Relaxed structures from a DFT study of the reaction SiO* → O* + Si* on Mo(110) precovered with 10.7 O per nm²

They can include metastable forms and reference structures, such as a clean host or a free molecule. Learned potentials proposed many of the starting structures, and made any amorphous part.

A slab (Mo64O12), relaxed in rev-vdW-DF2 with the first 32 atoms held:
76
Lattice="10.9074 0 0 -3.6358 10.2836 0 0 0 22.5" pbc="T T F"
Mo 0 0 6
Mo 2.727 0 6
Mo 5.454 0 6
Mo 8.181 0 6
Mo -0.909 2.571 6
Mo 1.818 2.571 6
Mo 4.545 2.571 6
Mo 7.272 2.571 6
Mo -1.818 5.142 6
Mo 0.909 5.142 6
Mo 3.636 5.142 6
Mo 6.363 5.142 6
Mo -2.727 7.713 6
Mo 0 7.713 6
Mo 2.727 7.713 6
Mo 5.454 7.713 6
Mo 0.909 1.285 8.226
Mo 3.636 1.285 8.226
Mo 6.363 1.285 8.226
Mo 9.089 1.285 8.226
Mo 0 3.856 8.226
Mo 2.727 3.856 8.226
Mo 5.454 3.856 8.226
Mo 8.181 3.856 8.226
Mo -0.909 6.427 8.226
Mo 1.818 6.427 8.226
Mo 4.545 6.427 8.226
Mo 7.272 6.427 8.226
Mo -1.818 8.998 8.226
Mo 0.909 8.998 8.226
Mo 3.636 8.998 8.226
Mo 6.363 8.998 8.226
Mo 1.846 2.559 10.415
Mo 0.036 7.693 10.442
Mo -0.883 10.274 10.448
Mo -0.871 2.549 10.475
Mo 4.57 2.55 10.458
Mo 7.297 2.545 10.48
Mo -1.78 5.119 10.501
Mo 0.944 5.115 10.466
Mo 3.642 5.129 10.474
Mo 6.377 5.134 10.48
Mo -2.702 7.715 10.476
Mo 2.742 7.7 10.479
Mo 5.466 7.707 10.483
Mo -3.602 10.273 10.481
Mo 1.843 10.251 10.476
Mo 4.561 10.271 10.487
Mo 3.642 1.304 12.584
Mo 2.856 3.832 12.649
Mo 1.02 1.192 12.656
Mo 9.169 1.181 12.732
Mo 0.188 3.683 12.706
Mo 8.292 3.751 12.727
Mo 5.58 3.872 12.662
Mo -0.829 6.327 12.655
Mo 7.355 6.335 12.729
Mo 4.623 6.415 12.729
Mo -1.74 8.797 12.655
Mo 6.427 8.896 12.74
Mo 0.907 9.014 12.68
Mo 3.714 8.984 12.735
Mo 6.391 1.312 12.756
Mo 1.85 6.448 12.754
O 4.884 0.402 13.841
O 0.488 5.371 13.837
O 10.622 0.269 13.859
O 7.726 0.353 13.916
O 9.658 2.831 13.877
O 6.814 2.942 13.915
O 3.206 5.388 13.861
O 8.717 5.417 13.868
O 5.929 5.452 13.906
O 5.013 8.043 13.936
O 7.823 7.979 13.899
O 2.204 8.095 13.886
